Relaxed surfaces of Al6CON4 (P21)

Miller indices refer to the conventional cell with roughly a = 6.2 Å, b = 5.0 Å, c = 8.3 Å, beta = 100.9°. A slab's termination, or an adsorbate's site, needn't be the most stable one. Unless it was free, the lattice is the bulk crystal's, which may come from another functional.

A (10-1) slab (24 Al, 4 C, 16 N and 4 O atoms), relaxed in r2SCAN:
48
Lattice="5.0029 0 0 0 9.4342 0 0 0 23.004" pbc="T T F"
N 0.625 1.621 7.042
N 0.602 4.765 7.021
O 0.633 7.861 7.127
Al 2.388 1.61 7.218
Al 2.349 4.734 7.268
Al 2.373 7.856 7.305
Al 0.049 0.076 7.846
Al 0.018 3.178 7.783
C 3.134 -0.001 7.855
N 3.114 3.192 7.88
Al 0.008 6.28 7.872
N 3.116 6.294 7.859
N 0.608 0.062 9.736
Al 2.49 0.093 9.692
N 0.601 3.164 9.699
Al 2.495 3.152 9.72
C 0.605 6.368 9.734
Al 2.534 6.293 9.761
Al 0.009 4.739 10.512
Al 0.008 1.623 10.583
N 3.105 1.605 10.614
N 3.117 4.699 10.588
Al 0.062 7.949 10.61
O 3.12 7.973 10.63
N 0.603 1.649 12.39
Al 2.509 1.632 12.421
O 0.619 4.716 12.374
Al 2.564 4.74 12.394
N 0.615 7.99 12.416
Al 2.51 7.95 12.492
Al 0.033 6.396 13.243
N 3.102 0.091 13.305
Al 4.996 0.103 13.284
N 3.109 3.193 13.268
Al 4.991 3.161 13.312
C 3.106 6.321 13.27
N 0.613 0.063 15.124
C 0.633 3.255 15.149
N 0.614 6.394 15.145
Al 2.509 6.409 15.132
Al 2.52 0.076 15.221
Al 2.551 3.179 15.159
Al 4.874 4.833 15.699
Al 4.851 7.955 15.736
Al 4.889 1.645 15.786
O 3.135 4.828 15.877
N 3.127 1.633 15.962
N 3.103 7.924 15.983

A (100) slab (24 Al, 4 C, 16 N and 4 O atoms), relaxed in r2SCAN:
48
Lattice="5.0029 0 0 0 8.3377 0 0 0 25.5004" pbc="T T F"
N 3.136 5.91 6.971
Al 4.907 5.786 7.136
N 0.618 4.128 7.32
Al 2.379 4.374 7.475
O 3.147 0.582 8.122
Al 2.555 7.133 8.238
C 0.626 7.172 8.248
Al 4.901 0.526 8.272
N 3.095 3.534 8.981
Al 5 3.552 8.957
N 0.605 1.806 9.349
Al 2.496 1.782 9.37
N 3.105 6.487 10.033
Al 4.999 6.475 9.967
N 0.595 4.733 10.374
Al 2.507 4.728 10.378
C 3.102 1.137 11.083
Al 0.026 1.231 11.1
O 0.614 7.648 11.374
Al 2.558 7.682 11.369
N 3.099 4.157 12.089
Al 4.998 4.164 12.069
N 0.609 2.425 12.441
Al 2.498 2.394 12.376
N 3.11 7.071 13.059
Al 5 7.102 13.124
N 0.597 5.34 13.412
Al 2.497 5.333 13.432
Al 0.056 1.814 14.132
O 3.116 1.848 14.127
C 0.6 0.022 14.418
Al 2.527 8.266 14.4
Al 0.006 4.768 15.122
N 3.096 4.764 15.126
N 0.604 3.01 15.467
Al 2.498 3.022 15.533
Al 4.998 7.714 16.13
N 3.107 7.691 16.151
Al 2.498 5.945 16.543
N 0.594 5.962 16.52
Al 2.4 0.633 17.228
C 3.128 2.325 17.253
Al 0.054 2.363 17.262
O 0.645 0.577 17.378
Al 4.881 5.123 18.026
N 3.12 5.369 18.18
Al 2.406 3.711 18.365
N 0.635 3.587 18.529

A (40-1) slab (84 Al, 14 C, 56 N and 14 O atoms), relaxed in r2SCAN:
168
Lattice="5.0029 0 0 0 32.7686 0 0 0 27.9711" pbc="T T F"
N 0.63 4.56 6.9
N 3.146 6.37 6.914
Al 2.385 4.765 7.09
Al 4.916 6.207 7.057
Al 0.019 3.574 8.339
N 3.112 3.647 8.407
Al 2.56 7.324 8.387
C 0.632 7.363 8.412
N 0.626 1.853 8.496
N 0.622 12.745 8.544
Al 2.39 1.958 8.634
O 3.151 9.102 8.632
N 3.139 14.559 8.555
Al 2.383 12.952 8.744
Al 4.91 14.405 8.691
Al 4.906 9.014 8.767
Al 0.044 0.913 9.949
Al 0.004 6.323 9.947
C 3.127 0.842 9.991
N 0.601 4.544 10.01
Al 2.506 4.559 10.009
N 3.112 6.338 10.024
Al 0.001 11.852 10.033
Al 2.558 15.51 10.037
Al 2.5 10.033 10.088
N 0.608 10.064 10.074
N 3.098 11.832 10.055
C 0.629 15.549 10.052
O 0.624 31.863 10.134
N 0.618 20.902 10.178
N 3.133 22.716 10.161
O 3.149 17.288 10.279
Al 4.903 22.558 10.301
Al 2.364 31.968 10.275
Al 4.903 17.2 10.416
Al 2.38 21.11 10.375
Al 2.482 1.853 11.528
Al 0.008 3.628 11.537
N 3.099 30.867 11.539
N 0.6 1.834 11.6
N 3.102 3.618 11.568
O 0.619 7.212 11.566
Al 2.56 7.248 11.561
C 3.105 9.062 11.643
Al 5.002 14.525 11.601
Al 2.552 23.674 11.636
N 0.581 29.115 11.627
Al 4.999 30.878 11.563
Al 0.03 9.15 11.675
N 0.598 12.737 11.655
Al 2.51 12.731 11.658
N 3.108 14.527 11.67
N 0.608 18.245 11.724
Al 2.499 18.213 11.741
N 3.096 20.013 11.699
Al 5 20.027 11.681
C 0.623 23.719 11.654
O 3.139 25.47 11.815
Al 4.892 25.378 11.947
Al 2.334 29.231 11.87
Al 0.067 0.932 13.142
O 3.109 0.945 13.15
N 0.597 4.531 13.101
Al 2.497 4.527 13.115
N 3.112 6.303 13.096
Al 4.978 28.252 13.128
C 0.587 31.865 13.135
Al 0.001 6.325 13.159
Al 2.501 10.047 13.153
N 0.611 10.065 13.223
N 3.102 11.833 13.221
Al 5.001 11.844 13.202
O 0.617 15.405 13.21
Al 2.561 15.438 13.215
Al 4.992 22.706 13.211
N 0.594 26.46 13.239
N 3.08 28.215 13.19
Al 2.522 31.832 13.158
Al 0.029 17.34 13.333
C 3.103 17.255 13.296
N 0.594 20.929 13.295
Al 2.508 20.916 13.302
N 3.1 22.718 13.278
Al 2.492 26.403 13.27
Al 2.53 7.227 14.638
N 0.599 1.85 14.693
N 3.096 3.639 14.676
Al 0.007 3.652 14.669
C 0.602 7.313 14.675
N 0.6 12.735 14.75
N 3.113 14.503 14.748
N 3.096 30.876 14.732
Al 4.994 30.933 14.701
Al 2.491 1.862 14.76
Al 0.06 9.13 14.756
O 3.118 9.163 14.761
Al 2.5 12.724 14.769
Al 5.002 14.521 14.818
Al 2.503 18.243 14.812
O 0.607 23.623 14.821
Al 2.569 23.636 14.829
Al 0.021 25.504 14.814
C 3.089 25.471 14.836
N 0.579 29.121 14.781
Al 2.476 29.085 14.843
N 0.611 18.265 14.875
N 3.099 20.037 14.87
Al 4.999 20.041 14.856
Al 2.391 31.958 16.024
Al 4.836 28.106 16.101
N 3.109 6.323 16.247
Al 5 6.354 16.23
O 0.638 31.867 16.156
C 3.124 0.849 16.317
Al 0.051 0.894 16.335
Al 2.499 4.541 16.29
N 0.594 4.554 16.272
N 0.606 10.041 16.302
Al 0.009 11.836 16.313
N 3.099 11.83 16.317
Al 2.532 15.418 16.297
C 0.603 15.506 16.328
N 3.082 28.222 16.344
Al 2.501 10.042 16.37
Al 0.058 17.32 16.41
O 3.12 17.356 16.405
N 0.6 20.949 16.403
Al 2.51 20.94 16.434
N 3.102 22.734 16.371
Al 4.983 22.715 16.443
N 0.597 26.47 16.432
Al 2.498 26.458 16.408
Al 4.881 3.458 17.596
Al 2.402 7.368 17.555
Al 2.402 2.01 17.67
O 0.647 7.279 17.692
Al 4.866 25.368 17.697
N 0.632 1.851 17.81
N 3.12 3.666 17.793
O 3.125 25.473 17.837
C 3.13 9.019 17.919
Al 0.057 9.058 17.935
N 0.596 12.736 17.916
Al 2.502 12.715 17.938
N 3.11 14.504 17.897
Al 5.002 14.535 17.883
N 0.611 18.229 17.947
Al 2.505 18.244 18.024
Al 0.004 20.009 17.962
N 3.103 20.023 17.961
C 0.626 23.726 17.981
Al 2.546 23.654 18.022
Al 4.885 11.616 19.228
Al 2.404 15.554 19.204
Al 2.409 10.163 19.281
O 0.65 15.466 19.34
Al 4.892 22.61 19.337
N 0.638 10.009 19.416
N 3.123 11.823 19.427
N 3.127 22.715 19.475
Al 0.058 17.244 19.585
C 3.134 17.204 19.559
N 0.611 20.921 19.564
Al 2.521 20.993 19.632
Al 2.415 18.36 20.914
Al 4.886 19.802 20.882
N 0.645 18.197 21.057
N 3.132 20.008 21.071

A (101) slab (36 Al, 6 C, 24 N and 6 O atoms), relaxed in r2SCAN with the first 28 atoms held:
72
Lattice="5.0029 0 0 0 11.2983 0 0 0 27.2894" pbc="T T F"
Al 2.494 8.647 11.295
N 0.588 8.665 11.295
Al 0.04 3.904 11.503
O 3.106 3.928 11.477
N 0.597 5.636 11.974
Al 2.49 5.665 12.034
N 3.097 0.785 12.295
Al 4.989 0.839 12.334
Al 2.523 2.526 12.819
C 0.594 2.598 12.754
N 3.087 9.083 13.047
Al 4.988 9.078 13.033
N 0.586 10.796 13.52
Al 2.487 10.801 13.534
Al 0.022 6.054 13.748
C 3.096 5.983 13.813
Al 2.487 7.742 14.233
N 0.595 7.795 14.272
Al 4.991 2.916 14.533
N 3.098 2.945 14.593
O 0.604 4.653 15.09
Al 2.541 4.677 15.064
N 3.089 11.213 15.272
Al 4.995 11.232 15.272
Al 2.494 1.639 15.812
N 0.588 1.657 15.812
Al 0.04 8.194 16.02
O 3.106 8.218 15.994
O 3.119 10.904 7.115
Al 4.871 11.009 7.285
N 0.592 1.33 7.465
Al 2.338 1.091 7.721
N 3.122 7.806 7.799
Al 4.882 7.874 7.98
Al 2.533 9.464 8.246
C 0.616 9.592 8.213
N 3.114 4.818 8.603
Al 4.868 4.867 8.762
Al 2.51 6.514 8.937
N 0.609 6.512 9.006
Al 4.997 1.838 9.159
C 3.094 1.711 9.311
N 0.608 3.514 9.742
Al 2.491 3.49 9.659
Al 4.982 9.935 10.032
N 3.091 9.961 10.072
O 0.607 0.352 10.582
Al 2.532 0.378 10.564
N 3.082 6.932 10.765
Al 4.977 6.954 10.787
N 0.59 9.919 16.49
Al 2.475 9.96 16.534
N 3.096 5.055 16.811
Al 4.993 5.118 16.836
Al 2.518 6.786 17.285
C 0.582 6.88 17.283
Al 4.998 2.027 17.607
N 3.102 2.07 17.551
N 0.593 3.773 18.046
Al 2.493 3.753 18.09
C 3.123 10.291 18.343
Al 0.039 10.372 18.334
Al 2.388 0.716 18.589
N 0.62 0.762 18.765
N 3.098 7.25 19.143
Al 4.996 7.26 19.111
Al 2.365 8.903 19.275
O 0.624 8.956 19.451
Al 4.89 4.45 19.634
N 3.123 4.235 19.763
Al 2.362 5.819 20.078
N 0.605 5.963 20.306

A (001) slab (24 Al, 4 C, 16 N and 4 O atoms), relaxed in r2SCAN:
48
Lattice="5.0029 0 0 0 6.2298 0 0 0 28.5797" pbc="T T F"
C 0.597 0.002 6.864
Al 2.438 0 7.158
O 0.646 3.112 7.288
Al 2.379 3.109 7.385
Al 0.024 1.481 7.883
N 3.124 4.644 7.95
Al 0.022 4.746 7.873
N 3.125 1.58 7.97
N 0.589 4.665 9.739
Al 2.487 1.549 9.797
N 0.591 1.563 9.752
Al 2.479 4.68 9.775
N 3.09 3.131 10.649
Al 4.998 3.118 10.626
Al 0.008 6.225 10.621
N 3.101 6.213 10.645
Al 2.493 0.042 12.445
N 0.598 3.133 12.423
Al 2.488 3.07 12.444
N 0.602 6.209 12.418
Al 0.026 1.556 13.323
Al 0.045 4.672 13.342
O 3.111 4.672 13.308
C 3.1 1.555 13.428
Al 2.546 1.558 15.238
C 0.599 4.674 15.152
O 0.609 1.558 15.272
Al 2.527 4.674 15.256
Al 4.99 3.16 16.135
Al 4.994 6.188 16.135
N 3.104 0.021 16.161
N 3.1 3.097 16.156
N 0.6 0.017 17.935
N 0.588 3.099 17.931
Al 2.51 0.005 17.959
Al 2.497 3.112 17.953
Al 4.981 1.55 18.804
N 3.09 1.565 18.841
N 3.093 4.667 18.828
Al 4.989 4.681 18.782
N 0.623 1.586 20.63
N 0.624 4.649 20.61
Al 2.523 1.483 20.707
Al 2.525 4.749 20.697
Al 4.881 3.121 21.195
O 3.148 3.118 21.291
Al 4.939 0 21.422
C 3.099 6.228 21.716

A (10-1) slab (36 Al, 6 C, 24 N and 6 O atoms), relaxed in r2SCAN with the first 36 atoms held:
72
Lattice="5.0029 0 0 0 9.4342 0 0 0 28.4137" pbc="T T F"
Al 4.991 4.752 10.546
N 3.087 1.607 10.614
Al 4.988 1.619 10.605
N 3.098 4.703 10.591
Al 0.04 7.938 10.619
O 3.106 7.97 10.634
N 0.586 1.647 12.39
Al 2.487 1.636 12.399
O 0.604 4.719 12.37
Al 2.541 4.751 12.385
N 0.597 7.986 12.413
Al 2.49 7.937 12.458
N 3.089 0.09 13.295
Al 4.995 0.096 13.313
N 3.097 3.192 13.271
Al 4.989 3.17 13.333
C 3.096 6.325 13.276
Al 0.022 6.408 13.325
N 0.588 0.075 15.119
Al 2.494 0.069 15.101
Al 2.523 3.192 15.089
C 0.594 3.275 15.138
N 0.595 6.408 15.143
Al 2.487 6.429 15.081
N 3.098 1.613 16
Al 4.991 1.663 15.956
Al 0.04 4.848 16.028
O 3.106 4.88 16.044
N 3.087 7.952 16.023
Al 4.988 7.964 16.014
O 0.604 1.629 17.779
Al 2.541 1.661 17.795
N 0.597 4.896 17.823
N 0.586 7.992 17.8
Al 2.487 7.98 17.809
Al 2.49 4.847 17.868
N 0.581 4.762 7.023
N 0.604 1.623 7.056
O 0.612 7.861 7.129
Al 2.367 1.611 7.224
Al 2.329 4.731 7.265
Al 2.351 7.857 7.304
Al 5.001 3.18 7.802
Al 0.029 0.075 7.856
N 3.093 3.193 7.887
N 3.095 6.293 7.855
Al 4.991 6.278 7.872
C 3.113 9.432 7.859
N 0.585 0.058 9.745
Al 2.465 0.095 9.692
N 0.576 3.168 9.717
Al 2.469 3.157 9.722
Al 2.51 6.288 9.749
C 0.584 6.366 9.732
N 3.086 0.107 18.668
Al 4.966 0.071 18.722
C 3.086 3.233 18.682
Al 0.009 3.311 18.664
N 3.077 6.431 18.697
Al 4.97 6.443 18.691
Al 2.489 3.322 20.541
N 0.591 6.406 20.527
Al 2.53 0.09 20.558
C 0.611 0.167 20.555
N 0.593 3.306 20.559
Al 2.5 6.419 20.612
Al 4.852 1.743 21.11
Al 4.83 4.868 21.149
Al 4.868 7.988 21.19
O 3.113 1.738 21.285
N 3.082 4.838 21.39
N 3.106 7.976 21.358
